Relaxed structures from a DFT study of interstitial H near the interface of Si3N4 on the polar faces of GaN

They can include metastable forms and reference structures, such as a clean host or a free molecule. Learned potentials proposed many of the starting structures, and made any amorphous part.

A periodic cell (Ga75H22N146Si50, charge +1), relaxed in r2SCAN:
293
Lattice="11.4786 0 0 -0.4415 11.4701 0 -0.2932 -0.2245 23.9293" pbc="T T T"
H 7.246 10.229 0.016
N 10.172 1.186 0.465
N 9.17 4.341 0.711
N 4.305 11.041 0.745
N 1.686 0.376 0.84
N 6.991 1.921 0.793
N 3.855 2.679 0.841
N 6.14 4.945 0.783
N -0.033 6.497 0.755
N 10.534 9.568 0.822
N 0.765 3.5 0.913
N 3.038 5.729 0.878
N 5.258 8.034 0.896
N 2.147 8.788 0.87
N 8.299 7.313 0.961
N 7.416 10.355 1.004
Ga 8.73 2.446 1.275
Ga 9.234 10.914 1.329
Ga 6.529 0.225 1.443
Ga 3.376 0.854 1.444
Ga 0.409 1.607 1.406
Ga 5.702 3.129 1.429
Ga 4.735 6.223 1.429
Ga 1.761 6.974 1.43
Ga 10.122 7.789 1.44
Ga 0.841 10.122 1.401
Ga 2.596 4.04 1.506
Ga 10.922 4.784 1.52
Ga 7.85 5.519 1.498
Ga 3.894 9.291 1.473
Ga 6.987 8.571 1.572
N 8.79 2.466 3.287
N 9.215 10.902 3.307
N 6.529 0.161 3.396
N 3.474 0.913 3.398
N 0.356 1.695 3.368
N 5.656 3.227 3.381
N 2.571 3.962 3.438
N 10.956 4.77 3.421
N 7.874 5.513 3.411
N 4.808 6.282 3.395
N 1.69 7.043 3.405
N 10.095 7.813 3.378
N 3.904 9.332 3.402
N 0.81 10.088 3.379
N 6.995 8.578 3.474
Ga 1.688 0.408 4.003
Ga 10.086 1.199 4.009
Ga 7.008 1.957 3.971
Ga 3.904 2.694 4.041
Ga 0.806 3.462 4.037
Ga 9.196 4.223 4.028
Ga 6.096 4.999 4.037
Ga 3.025 5.768 4.016
Ga 8.338 7.304 4.05
Ga 2.12 8.828 4.032
Ga 10.529 9.62 4.002
Ga 7.45 10.394 4.012
Ga -0.059 6.559 4.055
Ga 5.218 8.055 4.061
Ga 4.341 11.12 4.052
N 7.004 1.965 5.94
N 1.69 0.436 5.972
N 10.09 1.204 5.97
N 3.904 2.72 5.989
N 0.811 3.485 5.984
N 9.205 4.252 5.97
N 6.11 5.013 5.976
N 3.023 5.78 5.973
N -0.071 6.56 5.996
N 8.334 7.324 5.984
N 5.221 8.075 5.996
N 2.129 8.856 5.982
N 10.526 9.631 5.957
N 7.45 10.395 5.964
N 4.341 11.139 5.999
Ga 6.556 0.189 6.602
Ga 3.448 0.945 6.626
Ga 0.379 1.707 6.635
Ga 8.757 2.469 6.601
Ga 5.672 3.225 6.601
Ga 2.58 4 6.617
Ga 10.977 4.765 6.609
Ga 7.876 5.535 6.584
Ga 4.783 6.283 6.611
Ga 1.712 7.066 6.603
Ga 10.098 7.861 6.612
Ga 6.996 8.609 6.584
Ga 3.893 9.353 6.615
Ga 0.81 10.133 6.628
Ga 9.21 10.893 6.617
N 7.875 5.564 8.519
N 1.719 7.083 8.544
N 6.993 8.625 8.527
N 6.546 0.192 8.566
N 3.447 0.964 8.581
N 0.389 1.721 8.606
N 8.755 2.492 8.552
N 5.667 3.235 8.554
N 2.58 4.013 8.575
N 10.992 4.784 8.56
N 4.789 6.286 8.558
N 10.106 7.901 8.56
N 3.896 9.352 8.556
N 0.819 10.147 8.6
N 9.21 10.906 8.576
Ga 9.202 4.298 9.129
Ga -0.054 6.6 9.135
Ga 8.331 7.356 9.124
Ga 5.235 8.079 9.145
Ga 10.085 1.224 9.194
Ga 6.99 1.977 9.192
Ga 3.901 2.746 9.219
Ga 0.834 3.509 9.244
Ga 6.124 5.016 9.166
Ga 3.016 5.798 9.201
Ga 2.136 8.856 9.214
Ga 7.441 10.394 9.186
Ga 4.317 11.139 9.17
Ga 1.71 0.444 9.282
Ga 10.544 9.679 9.274
N 8.342 7.395 11.042
N 10.064 1.256 11.132
N 9.196 4.355 11.053
N 6.137 5 11.122
N -0.058 6.65 11.056
N 5.25 8.054 11.086
N 4.276 11.106 11.109
N 6.991 1.974 11.165
N 3.903 2.767 11.179
N 0.83 3.537 11.245
N 3.011 5.814 11.15
N 2.151 8.845 11.171
N 7.429 10.403 11.157
N 1.725 0.45 11.27
N 10.555 9.758 11.305
Ga 10.962 4.881 11.634
Ga 6.477 0.166 11.699
Ga 8.775 2.577 11.686
Ga 7.87 5.64 11.704
Ga 4.797 6.266 11.718
Ga 10.092 7.915 11.717
Ga 6.998 8.601 11.71
Ga 3.936 9.296 11.73
Ga 0.347 1.724 11.847
Ga 5.671 3.237 11.781
Ga 1.679 7.066 11.797
Ga 9.13 11.013 11.849
Ga 3.5 0.978 11.856
Ga 2.608 4.063 11.908
Ga 0.926 10.123 11.97
H 0.183 1.527 13.383
N 6.091 -0.004 13.53
H 3.846 1.171 13.454
N 8.947 2.977 13.538
N 10.79 5.234 13.565
N 8.076 5.806 13.624
N 5.006 6.129 13.63
N 10 7.854 13.62
N 6.984 8.307 13.617
N 1.408 7.173 13.725
N 4.07 8.714 13.74
N 2.961 4.284 13.786
N 9.026 0.021 13.904
N 5.577 3.174 13.889
N 1.567 9.879 13.908
H -0.019 4.567 13.979
H 6.551 3.414 14.109
Si 9.146 4.601 14.053
Si 8.411 7.439 14.143
H 4.285 9.662 14.092
Si -0.213 6.866 14.231
Si 5.498 7.634 14.208
H 0.417 2.683 14.401
Si 4.552 4.675 14.375
Si 2.378 8.404 14.43
Si 5.57 1.346 14.532
H 9.32 10.997 14.46
Si 6.964 11.195 14.575
Si 8.818 1.731 14.682
N 0.527 3.42 15.106
N 7.239 1.388 15.245
Si 2.158 3.902 15.222
Si 0.881 10.697 15.168
N 1.505 0.901 15.452
N 9.187 4.358 15.724
N 10.669 10.689 15.656
N 4.66 0.507 15.897
N 10.066 1.852 15.895
N 3.36 2.787 15.869
N 8.495 7.864 15.862
N 6.629 10.2 15.897
N -0.379 6.792 15.981
N 5.703 7.659 15.95
Si 10.586 3.467 16.119
N 4.683 4.895 16.143
N 2.796 8.155 16.135
Si -0.111 0.853 16.261
Si 3.004 1.219 16.274
H 9.049 5.165 16.316
N 1.932 5.26 16.325
Si 7.076 8.623 16.432
N 1.331 10.192 16.797
Si 9.854 7.61 16.885
Si 4.349 8.01 16.855
Si 5.351 10.946 16.871
H 6.393 2.141 17.023
Si 4.502 3.384 17.02
Si 0.471 5.701 17.068
Si 3.376 5.401 17.19
Si -0.315 10.249 17.269
Si 2.591 9.401 17.455
N 4.325 9.66 17.459
N 11.054 4.186 17.574
N 5.681 2.404 17.714
H 6.903 6.196 17.831
N 2.568 1.405 17.93
N 10.453 8.905 17.932
N -0.115 0.36 17.983
N 6.947 0.193 18.136
N 9.519 6.467 18.109
N 7.212 8.847 18.13
N 3.43 4.057 18.241
N 3.767 6.8 18.172
H 2.028 0.658 18.341
N 0.775 6.591 18.542
H 8.714 2.051 18.718
Si 8.019 6.047 18.785
Si 7.482 10.439 18.846
Si 9.958 3.873 18.941
Si 2.604 2.768 18.968
Si 5.979 1.313 19.112
N 9.632 2.191 19.135
N 2.206 8.975 19.115
N 8.289 4.418 19.225
Si 2.216 7.262 19.172
Si 10.426 0.692 19.435
Si 10.717 6.547 19.384
N 9.089 10.663 19.483
Si 10.233 9.281 19.646
Si 6.703 8.225 19.698
N 5.032 0.012 19.896
N 1.166 2.956 19.984
N 10.75 4.96 20.047
Si 4.519 6.405 19.962
N 3.726 2.376 20.178
N 5.489 4.954 20.164
N 7.634 6.914 20.238
N 5.095 8.017 20.179
N 6.372 2.516 20.337
N 6.745 9.863 20.288
Si 7.128 4.055 20.421
N 10.074 7.757 20.366
N 2.197 0.3 20.501
N 2.857 6.326 20.479
Si 1.81 10.025 20.513
N 0.092 9.868 20.551
Si 4.88 3.411 20.745
Si 4.897 9.825 20.749
Si 3.814 0.775 20.775
Si 0.637 4.371 20.77
Si 1.158 1.511 21.118
H -0.268 10.64 21.123
N 11.021 0.886 21.172
H 2.525 6.581 21.418
Si 8.818 7.384 21.504
N 3.244 9.864 21.569
Si 7.338 10.135 21.912
H 0.285 8.327 21.996
N 8.392 0.32 22.142
N 7.387 4.281 22.16
N 0.732 7.447 22.218
N 8.289 8.785 22.282
N 4.537 3.653 22.411
N 0.678 4.798 22.396
N 5.598 10.177 22.366
H 7.593 0.84 22.523
N 4.117 0.93 22.455
Si 9.834 1.229 22.541
N 10.151 3.001 22.543
N 9.533 6.014 22.452
N 1.696 2.287 22.563
H 5.545 6.099 22.585
Si 8.974 4.376 22.878
Si -0.211 6.279 22.89
Si 4.094 10.806 22.927
Si 5.823 4.695 22.975
Si 3.464 2.393 23.052
Si 0.387 3.289 23.145
H 10.18 9.297 23.73
H 5.009 7.853 23.806
H 1.796 8.445 23.774
H 7.986 7.201 23.876

A periodic cell (Ga75H22N146Si50, charge +1), relaxed in r2SCAN:
293
Lattice="11.4786 0 0 -0.4415 11.4701 0 -0.2932 -0.2245 23.9293" pbc="T T T"
H 7.288 10.295 0.022
N 10.173 1.227 0.442
N 0.044 6.628 0.544
N 9.192 4.402 0.684
N 1.7 0.427 0.834
N 7.004 1.959 0.783
N 3.85 2.703 0.836
N 0.774 3.564 0.835
N 6.139 4.972 0.766
N 10.552 9.633 0.789
N 4.327 11.097 0.803
N 3.068 5.777 0.851
N 8.314 7.352 0.927
N 5.277 8.076 0.895
N 2.172 8.856 0.854
N 7.435 10.399 1.013
Ga 8.747 2.498 1.258
Ga 9.25 10.97 1.33
Ga 0.417 1.676 1.364
Ga 5.705 3.163 1.417
Ga 10.959 4.87 1.424
Ga 4.76 6.256 1.423
Ga 1.792 7.02 1.383
Ga 10.144 7.838 1.356
Ga 0.846 10.187 1.411
Ga 6.564 0.276 1.475
Ga 3.374 0.904 1.477
Ga 2.596 4.088 1.466
Ga 7.855 5.557 1.465
Ga 3.929 9.332 1.505
Ga 7.013 8.61 1.569
N 0.366 1.739 3.335
N 8.804 2.503 3.268
N 10.976 4.83 3.339
N 10.115 7.846 3.312
N 9.231 10.937 3.302
N 6.547 0.196 3.412
N 3.482 0.946 3.413
N 5.664 3.256 3.369
N 2.581 4.001 3.403
N 7.883 5.547 3.38
N 4.823 6.314 3.385
N 1.702 7.086 3.357
N 3.919 9.363 3.414
N 0.823 10.125 3.372
N 7.012 8.612 3.467
Ga 1.688 0.451 4.004
Ga 10.102 1.237 3.997
Ga 7.024 1.997 3.974
Ga 3.911 2.735 4.036
Ga 0.813 3.508 4.001
Ga 9.22 4.266 3.986
Ga 6.111 5.028 4.024
Ga 3.033 5.804 3.994
Ga -0.045 6.6 4.022
Ga 8.361 7.332 4.023
Ga 2.13 8.86 4.03
Ga 10.539 9.645 3.986
Ga 7.469 10.424 4.019
Ga 5.239 8.08 4.064
Ga 4.354 11.156 4.065
N 7.015 1.988 5.936
N 9.222 4.274 5.933
N 10.536 9.647 5.94
N 1.694 0.458 5.967
N 10.101 1.224 5.957
N 3.909 2.743 5.98
N 0.817 3.51 5.953
N 6.122 5.032 5.962
N 3.029 5.804 5.951
N -0.06 6.582 5.964
N 8.351 7.343 5.959
N 5.234 8.095 5.993
N 2.137 8.875 5.973
N 7.462 10.414 5.964
N 4.35 11.159 6.002
Ga 6.567 0.208 6.605
Ga 3.453 0.966 6.627
Ga 0.386 1.733 6.63
Ga 8.771 2.493 6.591
Ga 5.68 3.244 6.598
Ga 2.583 4.023 6.605
Ga 10.987 4.788 6.594
Ga 7.891 5.552 6.566
Ga 4.791 6.299 6.603
Ga 1.718 7.085 6.598
Ga 10.11 7.877 6.606
Ga 7.011 8.623 6.581
Ga 3.901 9.37 6.617
Ga 0.816 10.151 6.628
Ga 9.224 10.912 6.615
N 8.765 2.497 8.541
N 5.672 3.238 8.546
N 10.998 4.791 8.543
N 7.886 5.566 8.501
N 4.793 6.29 8.547
N 1.722 7.09 8.536
N 7.002 8.628 8.521
N 6.553 0.195 8.563
N 3.451 0.969 8.58
N 0.395 1.729 8.601
N 2.582 4.019 8.56
N 10.114 7.906 8.552
N 3.897 9.358 8.553
N 0.823 10.152 8.597
N 9.221 10.911 8.572
Ga 9.21 4.302 9.129
Ga -0.049 6.602 9.139
Ga 8.34 7.355 9.122
Ga 5.24 8.084 9.14
Ga 10.092 1.229 9.198
Ga 6.999 1.98 9.19
Ga 3.903 2.753 9.218
Ga 0.838 3.516 9.244
Ga 6.134 5.019 9.156
Ga 3.018 5.802 9.198
Ga 2.139 8.86 9.223
Ga 7.45 10.398 9.187
Ga 4.323 11.143 9.175
Ga 1.714 0.446 9.288
Ga 10.551 9.681 9.284
N 8.348 7.379 11.036
N 10.068 1.245 11.138
N 9.2 4.341 11.052
N 6.145 4.988 11.106
N 3.008 5.804 11.143
N -0.057 6.637 11.058
N 5.249 8.05 11.076
N 4.28 11.096 11.112
N 6.996 1.961 11.158
N 3.9 2.761 11.174
N 0.83 3.529 11.24
N 2.148 8.834 11.18
N 7.435 10.395 11.154
N 1.727 0.434 11.277
N 10.559 9.746 11.317
Ga 10.962 4.869 11.649
Ga 6.482 0.154 11.709
Ga 8.777 2.565 11.696
Ga 7.874 5.625 11.711
Ga 4.8 6.254 11.698
Ga 10.095 7.901 11.728
Ga 7.001 8.59 11.7
Ga 3.935 9.284 11.745
Ga 5.674 3.223 11.771
Ga 1.678 7.051 11.812
Ga 3.502 0.97 11.858
Ga 0.353 1.715 11.856
Ga 2.604 4.055 11.918
Ga 9.13 11.002 11.863
Ga 0.931 10.106 12.003
H 0.205 1.522 13.393
N 6.097 -0.027 13.539
H 3.832 1.143 13.453
N 8.942 2.951 13.55
N 10.791 5.2 13.583
N 8.078 5.776 13.629
N 5.01 6.102 13.596
N 9.996 7.822 13.628
N 6.982 8.285 13.592
N 1.402 7.124 13.737
N 4.057 8.679 13.741
N 2.949 4.271 13.794
N 9.017 -0.006 13.931
N 5.577 3.138 13.859
H -0.017 4.536 13.998
N 1.569 9.814 13.956
H 6.548 3.381 14.09
Si 9.145 4.572 14.077
Si 8.398 7.418 14.139
H 4.263 9.619 14.115
Si 5.494 7.609 14.185
Si 4.556 4.648 14.344
Si -0.22 6.835 14.255
H 0.438 2.66 14.44
Si 5.567 1.316 14.54
Si 2.383 8.334 14.47
H 9.314 10.965 14.476
Si 6.951 11.171 14.611
Si 8.818 1.712 14.706
N 0.546 3.391 15.151
Si 0.888 10.593 15.243
N 7.234 1.369 15.267
Si 2.169 3.9 15.256
N 1.513 0.799 15.504
N 9.197 4.326 15.746
N 10.661 10.64 15.669
N 3.361 2.733 15.845
N 8.463 7.852 15.85
N 4.64 0.445 15.895
N 10.081 1.83 15.911
N 5.691 7.644 15.901
N 6.586 10.172 15.929
N -0.391 6.782 16.009
N 4.706 4.832 16.08
Si 10.605 3.453 16.165
N 2.804 8.037 16.166
Si -0.113 0.802 16.267
Si 3.014 1.169 16.272
H 9.04 5.118 16.355
N 1.949 5.251 16.39
Si 7.035 8.583 16.429
Si 9.798 7.572 16.883
Si 4.376 7.924 16.894
N 1.276 10.019 16.891
Si 5.256 10.858 16.898
H 6.398 2.041 17.037
Si 4.532 3.342 16.966
Si 0.495 5.742 17.138
Si 3.444 5.394 17.189
Si -0.377 10.19 17.284
N 4.243 9.572 17.534
N 11.07 4.199 17.609
Si 2.508 9.162 17.577
N 5.687 2.354 17.706
H 6.8 6.038 17.837
N 2.583 1.339 17.926
N 10.288 8.906 17.926
N -0.146 0.308 17.998
N 9.39 6.426 18.082
N 4.062 6.697 18.099
N 7.084 8.764 18.148
N 6.83 0.114 18.174
N 3.492 4.003 18.191
H 1.963 0.632 18.292
H 8.759 2.128 18.61
N 0.597 6.739 18.579
Si 7.922 5.977 18.787
Si 2.657 2.733 18.911
Si 7.37 10.362 18.856
Si 10.062 3.875 19.044
Si 5.914 1.286 19.132
N 9.637 2.196 19.121
N 8.354 4.416 19.333
N 2.099 8.843 19.331
Si 10.36 0.679 19.409
Si 10.559 6.497 19.361
N 8.967 10.669 19.488
Si 10.078 9.28 19.617
Si 6.515 8.116 19.708
Si 4.275 6.273 19.813
Si 1.592 7.25 19.921
N 4.955 -0.095 19.967
N 1.298 3.008 19.964
N 3.817 2.31 20.093
N 10.928 4.966 20.071
N 5.429 4.905 20.164
N 7.5 6.853 20.245
N 2.566 5.86 20.271
N 9.905 7.757 20.315
N 4.898 7.944 20.272
N 6.654 9.758 20.31
N 6.392 2.466 20.363
Si 7.125 4.024 20.439
N 2.164 0.291 20.529
Si 1.639 10.056 20.517
Si 1.118 4.638 20.612
N -0.071 9.896 20.564
Si 4.895 3.377 20.748
Si 4.863 9.769 20.748
Si 3.78 0.78 20.767
N 10.991 0.922 21.132
Si 1.128 1.583 21.059
H -0.428 10.708 21.091
Si 8.701 7.357 21.469
H 0.148 8.219 21.516
N 0.722 7.378 21.57
N 3.072 9.761 21.746
Si 7.289 10.093 21.914
H 3.077 8.775 22.014
N 8.367 0.279 22.154
N 7.369 4.289 22.174
N 0.78 4.823 22.319
N 8.214 8.741 22.309
N 4.067 0.903 22.449
N 4.522 3.61 22.41
N 9.555 6.019 22.361
N 5.52 10.135 22.383
H 7.573 0.813 22.531
Si 9.812 1.252 22.512
N 1.683 2.289 22.534
N 10.131 3.026 22.517
H 5.489 6.097 22.561
Si -0.154 6.232 22.66
Si 8.977 4.387 22.841
Si 0.388 3.347 23.047
Si 5.791 4.704 22.951
Si 4.107 10.854 23.013
Si 3.428 2.389 23.051
H 10.197 9.4 23.697
H 7.966 7.273 23.846
H 5.043 7.892 23.806
H 1.876 8.625 23.764

A periodic cell (Ga75H22N146Si50, charge +1), relaxed in r2SCAN:
293
Lattice="11.4786 0 0 -0.4415 11.4701 0 -0.2932 -0.2245 23.9293" pbc="T T T"
H 7.227 10.261 0.024
N 10.167 1.201 0.452
N 9.176 4.352 0.716
N 1.678 0.387 0.839
N 6.984 1.925 0.794
N 3.849 2.683 0.847
N 6.133 4.948 0.791
N -0.037 6.514 0.788
N 10.528 9.582 0.836
N 4.304 11.051 0.767
N 0.764 3.527 0.861
N 3.032 5.749 0.897
N 5.247 8.047 0.909
N 2.12 8.801 0.888
N 8.293 7.324 0.964
N 7.416 10.368 1.011
Ga 8.722 2.454 1.278
Ga 9.236 10.927 1.339
Ga 0.415 1.634 1.382
Ga 5.695 3.133 1.439
Ga 4.728 6.239 1.441
Ga 0.874 10.11 1.403
Ga 6.521 0.231 1.461
Ga 3.363 0.855 1.458
Ga 2.584 4.058 1.5
Ga 10.932 4.783 1.529
Ga 7.846 5.528 1.5
Ga 1.793 7.042 1.464
Ga 10.11 7.813 1.466
Ga 3.824 9.279 1.466
Ga 6.97 8.584 1.577
N 8.784 2.475 3.286
N 9.207 10.915 3.314
N 6.525 0.172 3.408
N 3.468 0.92 3.407
N 0.349 1.715 3.354
N 5.651 3.233 3.387
N 2.565 3.967 3.436
N 10.952 4.777 3.425
N 7.87 5.521 3.412
N 4.806 6.288 3.407
N 1.684 7.041 3.443
N 10.088 7.823 3.396
N 3.909 9.343 3.421
N 0.794 10.112 3.406
N 6.992 8.586 3.479
Ga 1.675 0.423 4.004
Ga 10.085 1.21 4.005
Ga 7.004 1.964 3.978
Ga 3.897 2.7 4.042
Ga 0.803 3.47 4.04
Ga 9.191 4.23 4.028
Ga 6.092 5.006 4.04
Ga 3.021 5.772 4.023
Ga 2.116 8.844 4.019
Ga 10.524 9.635 4.012
Ga 7.445 10.402 4.017
Ga -0.063 6.565 4.066
Ga 8.33 7.312 4.056
Ga 5.211 8.067 4.066
Ga 4.334 11.123 4.058
N 7 1.97 5.946
N 1.683 0.448 5.978
N 10.086 1.21 5.97
N 3.899 2.725 5.992
N 0.806 3.49 5.989
N 9.2 4.255 5.971
N 6.107 5.015 5.98
N 3.02 5.781 5.983
N -0.081 6.563 6.007
N 8.327 7.327 5.99
N 5.218 8.079 6.004
N 2.123 8.863 5.985
N 10.516 9.636 5.969
N 7.444 10.4 5.97
N 4.336 11.146 6.007
Ga 6.549 0.193 6.604
Ga 3.441 0.95 6.626
Ga 0.373 1.712 6.638
Ga 8.753 2.473 6.603
Ga 5.667 3.228 6.602
Ga 2.575 4.003 6.618
Ga 10.971 4.769 6.612
Ga 7.871 5.537 6.585
Ga 4.78 6.286 6.612
Ga 1.707 7.074 6.597
Ga 10.09 7.865 6.616
Ga 6.99 8.613 6.586
Ga 3.885 9.357 6.611
Ga 0.805 10.139 6.623
Ga 9.204 10.9 6.619
N 7.87 5.562 8.521
N 1.712 7.084 8.543
N 6.988 8.626 8.53
N 6.541 0.192 8.57
N 3.441 0.965 8.584
N 0.382 1.722 8.611
N 8.751 2.491 8.555
N 5.663 3.233 8.557
N 2.574 4.011 8.577
N 10.984 4.782 8.565
N 4.785 6.286 8.56
N 10.098 7.902 8.566
N 3.889 9.354 8.557
N 0.813 10.151 8.601
N 9.203 10.91 8.58
Ga 9.195 4.296 9.132
Ga -0.061 6.6 9.131
Ga 8.322 7.354 9.122
Ga 5.229 8.08 9.139
Ga 10.079 1.226 9.198
Ga 6.987 1.975 9.193
Ga 3.896 2.745 9.216
Ga 0.827 3.508 9.243
Ga 6.12 5.015 9.163
Ga 3.009 5.799 9.193
Ga 2.129 8.857 9.207
Ga 7.436 10.394 9.186
Ga 4.312 11.139 9.167
Ga 1.704 0.445 9.281
Ga 10.539 9.681 9.268
N 8.33 7.387 11.042
N 10.06 1.253 11.139
N 9.186 4.347 11.058
N 6.132 4.996 11.119
N 3.002 5.81 11.143
N -0.068 6.646 11.055
N 5.242 8.053 11.082
N 4.272 11.103 11.111
N 6.988 1.966 11.169
N 3.899 2.762 11.177
N 0.823 3.533 11.245
N 2.142 8.843 11.167
N 7.426 10.397 11.159
N 1.723 0.45 11.277
N 10.549 9.756 11.303
Ga 10.953 4.875 11.629
Ga 6.475 0.158 11.701
Ga 8.769 2.57 11.695
Ga 7.863 5.632 11.707
Ga 4.789 6.262 11.702
Ga 10.08 7.915 11.703
Ga 6.989 8.597 11.704
Ga 3.927 9.293 11.721
Ga 3.501 0.976 11.848
Ga 0.343 1.722 11.85
Ga 5.669 3.232 11.773
Ga 1.671 7.063 11.785
Ga 9.125 11.008 11.847
Ga 2.602 4.059 11.896
Ga 0.918 10.12 11.962
H 0.18 1.526 13.388
N 6.089 -0.028 13.532
H 3.885 1.175 13.462
N 8.942 2.965 13.552
N 10.78 5.223 13.561
N 8.067 5.793 13.631
N 4.993 6.121 13.612
N 9.978 7.853 13.606
N 6.969 8.299 13.613
N 1.392 7.169 13.713
N 4.055 8.705 13.734
N 2.96 4.263 13.772
N 9.017 0.015 13.917
N 5.58 3.164 13.874
N 1.556 9.874 13.907
H -0.024 4.566 13.978
H 6.554 3.399 14.098
Si 9.14 4.591 14.065
Si 8.394 7.431 14.134
H 4.273 9.652 14.085
Si -0.234 6.862 14.201
Si 5.482 7.624 14.194
Si 4.555 4.66 14.35
H 0.391 2.683 14.4
Si 2.364 8.397 14.418
Si 5.55 1.327 14.517
H 9.314 10.989 14.464
Si 6.955 11.182 14.586
Si 8.808 1.721 14.697
N 0.521 3.406 15.117
Si 2.161 3.879 15.207
Si 0.871 10.684 15.169
N 7.224 1.374 15.251
N 1.503 0.885 15.466
N 10.656 10.689 15.65
N 9.186 4.349 15.738
N 4.653 0.483 15.9
N 10.057 1.843 15.924
N 3.378 2.771 15.851
N -0.409 6.78 15.942
N 5.682 7.644 15.939
N 8.475 7.859 15.859
N 6.618 10.183 15.911
Si 10.582 3.46 16.147
N 4.707 4.88 16.112
N 2.782 8.155 16.125
Si -0.111 0.848 16.268
Si 3.01 1.21 16.271
H 9.034 5.146 16.339
N 1.948 5.25 16.297
Si 7.05 8.599 16.436
Si 4.333 8.004 16.843
N 1.298 10.16 16.805
Si 9.834 7.589 16.864
Si 5.336 10.928 16.879
H 6.426 2.1 17.027
Si 4.544 3.368 16.989
Si 0.475 5.702 17.007
Si 3.396 5.379 17.155
Si -0.348 10.234 17.251
Si 2.57 9.383 17.456
N 4.301 9.644 17.475
N 11.087 4.197 17.581
N 5.712 2.384 17.709
N 2.561 1.405 17.917
H 6.909 6.075 17.888
N 10.398 8.915 17.933
N -0.131 0.323 18.003
N 9.502 6.463 18.1
N 3.745 6.791 18.142
N 7.147 8.787 18.147
N 6.928 0.151 18.158
N 3.489 4.045 18.206
H 1.995 0.675 18.322
N 0.729 6.71 18.389
H 8.839 2.167 18.655
Si 8.044 6.008 18.83
Si 7.432 10.377 18.867
Si 2.676 2.766 18.952
Si 5.968 1.296 19.127
Si 10.147 3.907 19.069
Si 2.184 7.2 19.083
N 2.173 8.943 19.144
N 9.717 2.225 19.168
Si 10.74 6.553 19.315
Si 10.417 0.694 19.45
N 8.438 4.438 19.369
N 9.059 10.649 19.515
Si 10.165 9.272 19.631
Si 6.61 8.135 19.718
N 5.036 -0.046 19.92
N 1.338 3.08 20.02
N -0.446 5.047 20.046
Si 4.373 6.26 19.986
N 3.86 2.306 20.089
N 5.471 4.905 20.172
N 4.995 7.898 20.235
N 2.569 6.022 20.318
N 7.644 6.909 20.26
N 6.705 9.771 20.31
N 6.452 2.481 20.352
N 10.125 7.744 20.36
N 2.176 0.3 20.464
Si 7.202 4.017 20.467
Si 1.873 10.041 20.519
Si 1.147 4.731 20.695
Si 3.818 0.745 20.766
Si 4.947 3.352 20.762
N 0.089 9.757 20.796
Si 4.881 9.784 20.785
Si 1.176 1.597 21.074
N 11.057 0.882 21.152
H -0.235 10.621 21.279
Si 8.838 7.379 21.499
H 0.071 8.93 21.488
N 3.232 9.844 21.595
H 1.435 7.343 21.92
Si 7.341 10.115 21.921
N 8.404 0.307 22.122
N 7.393 4.283 22.192
N 8.349 8.799 22.265
N 4.088 0.91 22.447
N 4.55 3.614 22.409
N 0.756 4.891 22.389
N 9.566 6.016 22.443
N 5.591 10.157 22.387
H 7.603 0.834 22.493
Si 9.843 1.246 22.543
N 1.711 2.316 22.546
N 10.158 3.023 22.518
N 0.628 7.656 22.463
H 5.523 6.082 22.578
Si 8.988 4.366 22.889
Si 5.812 4.689 22.988
Si -0.227 6.237 22.971
Si 4.09 10.803 22.964
Si 3.457 2.379 23.065
Si 0.408 3.363 23.076
H 1.095 8.132 23.288
H 10.157 9.308 23.747
H 4.985 7.859 23.819
H 7.984 7.215 23.881
